Relaxed structures: amorphous Si63Sr21Y9Al7 oxynitride with 17% N

A learned potential made each cell by melting and quenching, and DFT then relaxed it at 0 K.

A cell of the glass, with its volume free (Al3N10O50Si24Sr8Y3), relaxed in r2SCAN+rVV10:
98
Lattice="11.0012 0 0 0 11.0012 0 0 0 11.0012" pbc="T T T"
O 2.176 3.94 0.042
O 4.465 2.399 0.153
Si 2.878 2.474 0.163
O 4.486 10.057 0.245
Si 3.888 8.61 0.374
O 10.79 8.633 0.526
Si 8.223 0.432 0.643
Si 1.091 7.545 0.569
O 2.329 8.604 0.826
O 6.365 5.105 1.042
Sr 8.913 3.739 1.243
Sr 7.618 7.669 1.17
O 2.306 1.933 1.625
O 4.679 7.792 1.622
O 7.496 1.417 1.679
N 8.812 10.262 1.728
Si 10.374 9.638 1.798
Sr 4.997 0.752 1.922
O 9.341 6.228 1.887
O 0.507 10.829 1.859
N 1.103 6.618 2
Y 2.075 4.589 2.415
Si 1.685 0.721 2.528
O 0.123 3.644 2.477
Si 5.925 4.973 2.574
O 4.265 5.343 2.58
Si 10.568 6.787 2.746
O 2.862 10.746 2.985
O 6.564 3.616 3.124
Si 4.644 6.961 3.073
Al 8.277 0.603 3.24
N 10.58 8.579 3.187
O 9.377 1.952 3.292
N 6.264 6.416 3.439
Si 10.746 2.621 3.673
Y 1.998 8.855 3.739
O 1 1.534 3.797
O 4.357 2.364 3.757
O 8.157 8.137 3.84
O 6.72 1.095 4.09
Si 5.893 2.523 4.193
O 10.649 6.012 4.174
N 3.78 7.572 4.348
Si 9.445 8.952 4.534
O 8.931 10.505 4.537
O 1.859 4.631 4.691
Si 7.185 7.166 4.73
O 10.644 3.416 5.095
Si 0.338 4.904 5.151
O 1.773 9.803 5.527
Sr 2.64 2.055 5.647
O 6.123 3.252 5.62
O 8.2 6.165 5.596
N 6.213 8.103 5.726
Si 4.613 7.574 5.877
N 9.874 8.306 6.02
Sr 6.984 10.723 6.302
O 4.725 1.14 6.444
Si 9.551 6.72 6.385
O 10.844 5.602 6.568
O 4.837 6.006 6.56
Si 5.454 2.495 6.906
Al 2.449 9.654 7.078
N 3.811 8.338 7.179
O 4.174 3.557 7.356
O 2.496 0.307 7.761
Si 4.309 5.114 7.796
O 8.012 4.465 7.993
O 9.156 6.732 8.034
N 6.54 2.051 8.051
O 1.425 2.794 8.084
Sr 6.49 7.411 8.243
O 2.901 5.934 8.272
O 6.174 9.794 8.437
O 9.273 2.34 8.486
Si 3.033 7.641 8.543
O 1.752 8.659 8.455
N 8.729 10.659 8.455
Si 7.77 2.964 8.636
Si 1.568 1.298 8.655
Sr 10.361 8.779 8.796
O 0.175 0.506 8.892
Si 8.803 5.459 9.025
Si 9.605 0.891 9.102
O 5.255 5.197 9.108
Y 1.098 4.736 9.243
Sr 4.762 0.572 9.275
Si 7.489 9.989 9.349
O 10.042 4.82 9.802
O 3.939 7.768 9.936
O 7.654 5.99 10.047
O 7.963 8.577 9.953
O 2.337 1.374 10.093
O 7.422 3.317 10.219
O 1.139 6.763 10.181
Al 6.402 4.737 10.351
O 7.041 10.963 10.622
O 9.418 1.119 10.754

A cell of the glass, with its volume free (Al2N10O50Si24Sr8Y4), relaxed in r2SCAN+rVV10:
98
Lattice="11.056 0 0 0 11.056 0 0 0 11.056" pbc="T T T"
O 3.525 2.425 0.066
Si 9.104 9.925 0.152
O 3.384 10.965 0.489
O 1.333 8.626 0.843
O 9.296 4.609 0.869
O 3.629 7.42 0.874
O 4.725 4.389 0.951
O 8.879 8.54 1.109
O 10.115 10.757 1.229
Sr 0.663 3.597 1.405
Si 4.086 3.002 1.525
Y 1.464 10.711 1.647
Y 5.297 6.284 1.719
Y 5.088 10.421 1.795
O 8.569 1.821 1.883
O 5.3 1.913 1.862
O 7.664 6.376 1.921
O 0.522 5.984 2.036
Si 8.361 4.883 2.145
O 6.309 8.466 2.087
Si 7.839 7.996 2.233
Si 9.737 0.852 2.34
Al 6.952 2.149 2.447
O 7.097 3.945 2.383
O 0.083 1.592 2.721
N 2.902 3.181 2.674
Sr 2.134 7.818 3.027
O 3.335 10.086 3.008
O 6.721 0.179 3.076
O 9.426 4.995 3.385
Si 10.954 5.617 3.463
O 8.546 8.064 3.701
O 4.773 6.114 3.811
O 0.691 9.935 3.803
N 9.327 0.176 3.905
O 0.685 4.202 3.934
Si 2.252 3.551 4.138
O 7.427 2.129 4.282
Si 7.677 0.348 4.364
N 0.006 6.916 4.501
O 5.255 3.58 4.844
Si 10.561 10.38 4.809
Si 9.608 7.654 4.874
Y 10.714 2.369 5.023
O 2.912 4.784 5.027
Si 4.527 5.059 4.992
O 1.831 2.323 5.108
O 7.549 4.661 5.198
Si 6.78 3.26 5.291
Sr 2.719 11.041 5.255
O 9.943 9.078 5.663
O 0.019 0.381 5.938
N 7.401 10.865 5.881
O 8.859 6.794 6.067
N 9.894 4.12 6.441
Si 8.57 5.179 6.362
O 4.924 5.511 6.511
O 7.015 2.543 6.729
Sr 1.251 7.052 6.657
Si 6.859 0.912 6.976
N 2.14 9.345 7.011
O 5.23 0.854 7.165
O 7.616 5.219 7.662
O 3.571 7.3 7.744
Si 10.626 4.03 7.948
O 0.964 4.965 7.939
Sr 8.224 9.148 7.918
Si 4.435 5.986 7.973
Si 3.257 8.89 8.145
O 0.082 2.453 8.296
O 4.731 9.657 8.287
O 7.669 0.518 8.364
Sr 0.708 10.76 8.414
Si 4.59 0.232 8.537
O 3.461 4.869 8.713
N 3.092 0.825 8.833
O 5.672 6.22 8.968
Si 7.321 5.939 9.086
O 9.767 4.578 9.202
Si 1.901 5.076 9.329
O 8.177 7.249 9.317
O 2.749 8.851 9.71
O 5.574 0.781 9.758
Sr 5.35 3.425 9.784
Si 0.43 2.35 9.934
O 9.933 9.51 9.871
Si 7.229 0.788 9.968
O 1.413 3.719 10.113
N 1.628 6.473 10.141
O 7.535 2.351 10.248
O 7.335 4.847 10.263
Si 2.866 1.04 10.477
Al 8.763 3.671 10.459
N 1.186 1.076 10.703
O 10.127 2.535 10.736
Sr 10.254 6.852 10.861
Si 2.373 7.789 10.912
N 7.618 10.622 10.984

A cell of the glass, with its volume free (Al3N11O52Si25Sr8Y4), relaxed in r2SCAN+rVV10:
103
Lattice="11.1385 0 0 0 11.1385 0 0 0 11.1385" pbc="T T T"
O 1.379 1.556 0.161
O 10.067 2.325 0.244
O 5.431 1.047 0.3
Al 4.963 2.941 0.286
O 4.165 4.753 0.316
O 1.448 7.558 0.626
Si 4.248 10.992 0.706
Sr 9.516 4.98 0.837
O 8.078 7.123 0.816
O 0.692 4.068 0.945
O 9.312 11.008 0.914
O 5.124 9.875 1.447
O 10.559 8.786 1.593
Si 1.701 1.118 1.714
O 3.181 0.439 1.819
Sr 3.746 7.921 1.827
Si 4.672 4.968 1.918
N 5.689 6.313 1.911
Si 0.47 7.561 1.988
Y 7.21 10.406 2.05
N 5.26 3.376 2.082
Si 10.306 10.35 2.077
O 0.659 11.012 2.133
Si 7.3 6.675 2.155
O 11.055 6.117 2.32
O 7.169 1.376 2.555
O 3.32 5.419 2.714
O 1.551 2.266 2.777
O 8.143 5.389 2.753
Y 1.425 4.42 3.025
Si 6.153 2.476 3.199
O 7.424 8.001 3.219
O 9.374 10.438 3.345
O 1.185 8.009 3.46
O 3.936 9.005 4.018
O 6.463 10.369 4.018
O 5.033 1.702 4.128
O 7.11 3.265 4.28
Al 7.932 4.785 4.39
Sr 1.871 10.3 4.405
Si 5.185 9.762 4.692
Sr 8.647 1.129 4.784
Si 7.246 7.758 4.833
N 1.809 5.786 5.068
O 7.167 6.196 5.076
Si 0.991 7.293 5.1
O 9.497 4.421 5.167
O 2.722 1.319 5.274
O 1.079 3.282 5.328
O 0.151 0.738 5.506
Si 4.33 1.341 5.502
N 10.509 7.044 5.546
O 5.825 8.385 5.464
Y 3.936 6.954 5.571
O 8.256 8.547 5.836
O 4.618 10.85 5.798
Si 1.292 1.777 5.994
O 4.831 5.062 5.973
N 1.834 8.348 6.1
Si 1.547 4.586 6.233
Si 10.103 5.467 6.243
O 7.189 0.664 6.602
Si 9.435 7.775 6.698
N 4.792 2.309 6.852
O 2.762 4.068 7.147
Si 4.412 4.054 7.13
N 8.934 6.175 7.235
N 0.252 4.942 7.284
Si 6.268 1.585 7.529
O 4.058 8.03 7.512
O 1.497 1.678 7.58
Si 2.556 8.686 7.632
Sr 0.103 10.702 7.741
Sr 6.294 9.457 7.79
O 2.538 10.292 7.781
O 9.81 8.78 7.868
O 7.069 2.928 8.045
O 4.669 4.66 8.628
N 5.65 0.611 8.786
Y 3.273 0.933 8.862
Si 8.816 5.955 8.877
Si 0.484 5.038 9.002
O 1.717 8.168 9.004
O 7.826 7.131 9.307
O 8.474 4.459 9.524
Si 7.468 3.161 9.597
O 0.349 3.48 9.554
O 10.358 6.012 9.587
O 10.158 0.087 9.705
N 1.934 5.586 9.68
Al 3.387 4.447 9.87
Si 6.537 0.504 10.2
N 7.883 1.6 10.239
O 3.61 2.707 10.208
Si 2.235 7.19 10.233
Sr 9.266 8.795 10.347
Sr 5.882 6.311 10.402
O 3.462 10.662 10.517
O 6.342 3.678 10.597
O 3.767 7.411 10.599
O 7.113 10.188 10.593
Si 9.379 0.968 10.758
Si 0.448 2.881 11.063

A cell of the glass, with its volume free (Al3N10O50Si24Sr8Y3), relaxed in r2SCAN+rVV10:
98
Lattice="11.0475 0 0 0 11.0475 0 0 0 11.0475" pbc="T T T"
O 1.061 10.428 0.101
O 5.565 5.678 0.303
O 2.264 8.052 0.312
O 0.069 1.847 0.527
O 8.784 3.608 0.45
Si 9.54 5.039 0.584
Si 9.512 9.36 0.725
O 6.95 1.771 0.822
Sr 4.688 8.025 0.803
O 8.451 6.112 1.174
O 8.083 8.732 1.176
Al 5.285 1.987 1.296
Si 4.435 4.915 1.336
O 10.92 4.992 1.422
O 5.26 10.329 1.49
Sr 9.23 1.579 1.983
O 3.506 6.008 1.988
Si 7.933 7.356 2.073
N 4.965 3.592 2.193
Sr 1.314 6.797 2.162
O 10.076 9.925 2.17
O 6.434 7.282 2.576
O 4.945 1.316 2.988
Si 5.179 10.658 3.07
N 9.192 7.535 3.292
Si 9.984 9.082 3.601
Si 4.718 2.873 3.727
O 0.506 8.53 3.839
O 6.576 10.401 3.848
N 3.935 9.853 3.894
O 9.402 4.683 3.996
O 3.121 2.96 4.104
O 0.49 2.997 4.242
O 9.111 2.04 4.354
Si 9.332 6.246 4.444
O 1.88 0.659 4.466
Sr 5.75 8.173 4.641
Si 1.838 2.273 4.773
Si 9.977 3.32 4.779
O 9.557 10.034 4.798
O 5.673 3.14 4.966
Si 3.15 10.745 5.04
O 2.33 7.038 5.082
O 10.764 6.435 5.247
Si 0.868 7.63 5.163
O 8.085 6.527 5.427
Sr 7.65 0.506 5.581
O 4.222 0.73 5.814
O 5.571 6.095 6.149
O 2.432 10.063 6.342
O 1.75 2.188 6.438
O 10.04 3.557 6.359
O 0.444 8.6 6.397
Sr 0.092 11.045 6.45
O 3.315 4.204 6.595
Si 7.094 6.302 6.719
Y 3.395 6.297 6.909
Y 5.643 3.742 7.111
O 5.847 10.088 7.071
Si 4.977 0.446 7.239
O 6.065 1.598 7.443
N 7.093 7.884 7.434
Si 2.393 3.259 7.516
O 7.584 4.989 7.491
O 4.135 8.304 7.559
O 1.263 6.488 7.73
Y 10.411 5.065 7.795
Si 0.54 7.931 7.885
Si 5.677 8.71 8.027
Al 2.939 9.624 7.969
N 8.726 10.221 8.143
N 9.96 7.561 8.215
Si 8.483 8.558 8.273
O 1.198 3.868 8.396
N 3.914 0.05 8.545
O 3.624 2.667 8.483
O 4.679 5.428 8.656
N 1.422 9.003 8.864
O 10.797 0.651 9.158
Si 9.198 0.266 9.318
Si 3.576 1.381 9.532
O 8.279 1.584 9.469
O 5.597 8.822 9.604
O 6.236 3.636 9.751
O 8.234 7.969 9.826
Si 9.69 7.189 9.927
O 2.035 1.509 9.995
Si 5.105 4.771 10.036
N 9.963 5.547 10.039
Si 0.675 0.823 10.54
Al 7.569 2.793 10.548
Si 1.168 8.896 10.58
Sr 6.462 10.757 10.556
O 4.508 1.477 10.834
Sr 1.301 3.885 10.85
O 3.767 4.238 10.935
O 9.11 10.693 10.9
N 10.593 8.28 10.975

A cell of the glass, with its volume free (Al3N10O50Si24Sr8Y3), relaxed in r2SCAN+rVV10:
98
Lattice="11.2479 0 0 0 11.2479 0 0 0 11.2479" pbc="T T T"
Sr 4.887 1.551 0.216
Si 10.968 6.651 0.279
O 7.377 4.811 0.646
O 10.574 5.196 0.797
Si 4.171 9.33 0.784
N 8.512 9.423 0.757
Si 7.068 10.269 0.854
N 3.475 10.814 1.091
O 0.445 7.654 1.317
O 5.806 9.229 1.259
O 5.392 6.108 1.392
N 3.298 8.003 1.562
O 5.246 3.349 1.692
Si 6.179 4.646 1.778
O 7.205 0.202 1.972
Si 1.697 8.177 2.226
Sr 7.455 7.475 2.35
Al 10.89 4.456 2.352
Si 4.345 6.872 2.385
O 1.264 9.761 2.402
Si 2.485 10.912 2.417
O 10.762 2.671 2.536
O 1.745 1.125 2.576
O 1.127 5.046 2.917
O 3.542 5.67 3.132
Sr 9.94 9.978 3.101
N 6.673 4.71 3.42
O 9.82 7.719 3.447
Si 0.617 1.886 3.481
O 9.691 5.044 3.512
O 5.23 7.635 3.472
Si 6.868 11.181 3.576
O 5.428 0.741 3.701
O 1.722 7.454 3.686
O 3.277 10.476 3.806
Sr 8.542 2.899 3.905
Si 2.086 5.858 3.889
O 6.976 9.611 3.935
Sr 4.359 3.437 4.134
O 11.1 0.619 4.298
Si 9.612 6.44 4.372
O 7.978 0.681 4.453
O 1.075 2.902 4.597
Si 4.194 0.253 4.671
O 7.996 6.65 4.781
Si 6.918 5.397 4.919
N 3.353 1.481 5.308
O 2.304 5.335 5.387
Y 5.71 8.261 5.439
O 10.525 6.183 5.69
O 5.683 6.031 5.76
O 5.087 10.622 5.799
Si 10.858 0.608 5.947
O 7.755 4.302 5.885
O 9.881 1.991 6.122
Y 0.742 4.051 6.364
O 5.564 3.115 6.51
N 10.074 10.506 6.532
Si 2.628 1.495 6.788
Sr 7.649 11.173 6.802
N 0.941 1.01 6.94
O 7.336 8.62 6.912
Si 6.922 3.608 7.159
O 4.008 8.791 7.16
Si 4.445 10.335 7.312
Al 10.603 6.683 7.362
Sr 4.261 4.983 7.533
N 2.501 3.036 7.556
O 0.043 8.274 7.64
O 3.33 0.196 7.687
O 7.897 2.37 7.72
Si 9.534 2.539 7.666
O 10.089 4.002 7.807
O 0.724 5.729 7.905
Si 10.525 9.677 7.925
O 8.96 6.731 8.088
Si 8.09 8.132 8.218
O 5.72 10.432 8.295
O 6.75 4.631 8.422
Si 0.468 0.849 8.604
O 10.179 1.456 8.713
Sr 2.3 8.609 8.935
N 9.17 9.317 8.948
O 0.368 10.487 8.917
O 2.986 6.302 9.059
Si 2.436 2.887 9.268
Si 1.561 5.643 9.305
O 1.495 1.547 9.617
N 7.2 8 9.743
Al 5.906 9.461 9.742
O 3.882 2.854 9.893
O 1.539 4.142 9.877
Y 7.889 5.571 9.959
O 0.729 6.677 10.267
O 4.321 9.061 10.401
Si 8.711 8.673 10.524
O 6.524 10.857 10.699
O 9.529 7.241 10.921

A cell of the glass, with its volume free (Al3N11O50Si24Sr8Y4), relaxed in r2SCAN+rVV10:
100
Lattice="11.085 0 0 0 11.085 0 0 0 11.085" pbc="T T T"
Si 9.149 9.094 0.015
Si 8.687 4.905 0.221
O 8.04 7.974 0.332
O 5.298 2.715 0.378
O 8.464 10.504 0.352
O 5.045 8.168 0.474
Si 4.458 1.288 0.608
Si 3.484 8.439 0.725
O 10.098 4.301 0.78
O 10.616 8.886 0.782
O 10.988 0.725 0.925
Si 6.692 2.986 1.147
O 7.527 1.614 1.268
O 8.035 5.706 1.464
O 0.686 6.114 1.526
O 3.055 9.843 1.555
Y 6.642 10.726 1.727
O 3.048 7.283 1.824
O 3.57 4.575 1.87
Al 7.972 7.373 2.027
Si 11.063 4.722 2.053
N 4.481 0.887 2.286
Si 10.624 8.738 2.438
Si 11.019 0.59 2.533
O 6.512 3.762 2.527
N 1.119 3.477 2.604
Si 1.695 6.836 2.637
O 7.069 8.808 2.742
Si 3.149 11.036 2.696
O 9.5 7.681 2.77
O 10.227 10.242 3.024
N 1.542 0.548 3.139
Si 2.601 4.266 3.097
N 1.003 8.298 3.168
N 10.032 1.765 3.318
Sr 4.714 6.432 3.355
N 10.163 4.663 3.521
O 7.357 0.499 3.691
Si 10.971 3.145 3.849
Y 7.982 4.619 3.789
O 7.244 6.688 3.805
N 2.083 5.74 3.854
Si 8.611 1.339 4.271
O 3.683 3.69 4.349
Si 7.093 8.293 4.31
O 3.362 10.63 4.324
Si 1.852 0.101 4.811
Sr 5.273 1.28 4.874
O 8.066 2.738 4.937
Si 1.1 8.49 4.9
N 5.702 8.445 5.143
O 8.424 8.802 5.186
O 2.627 8.072 5.331
Al 9.942 9.989 5.441
N 0.72 10.076 5.361
O 9.225 0.491 5.532
N 0.321 3.175 5.458
O 11.013 7.58 5.544
Y 0.538 5.546 5.834
O 2.218 1.268 5.924
Si 3.927 4.31 5.861
O 4.085 5.932 5.89
O 5.342 3.725 6.42
Si 1.488 2.618 6.49
Si 3.227 7.202 6.575
Si 5.402 9.134 6.625
O 2.638 3.815 6.706
O 5.139 10.713 6.752
Al 8.247 8.439 6.958
O 9.576 9.574 7.164
Sr 9.095 2.332 7.25
O 2.002 6.578 7.39
O 4.274 8.142 7.408
O 7.703 4.527 7.6
O 8.542 6.91 7.604
O 6.722 8.906 7.705
N 10.446 4.938 7.804
Si 6.19 3.86 7.917
O 0.874 2.581 7.994
O 6.594 2.345 8.214
Si 8.913 5.478 8.208
Si 9.966 10.284 8.593
O 0.393 10.646 8.71
Sr 6.341 0.141 8.828
O 8.91 0.401 8.905
Si 0.149 3.816 8.887
O 5.381 4.825 8.92
Sr 0.805 7.046 9.497
O 9.585 8.959 9.54
O 10.02 2.977 9.557
Sr 6.185 7.164 9.634
O 1.192 4.619 9.797
O 8.741 5.693 9.872
O 2.51 8.407 10.534
Sr 3.388 4.035 10.593
Sr 1.699 10.807 10.576
O 3.079 1.606 10.945
O 5.365 0.119 10.994
Y 9.254 1.528 10.953
O 7.661 3.675 11.067
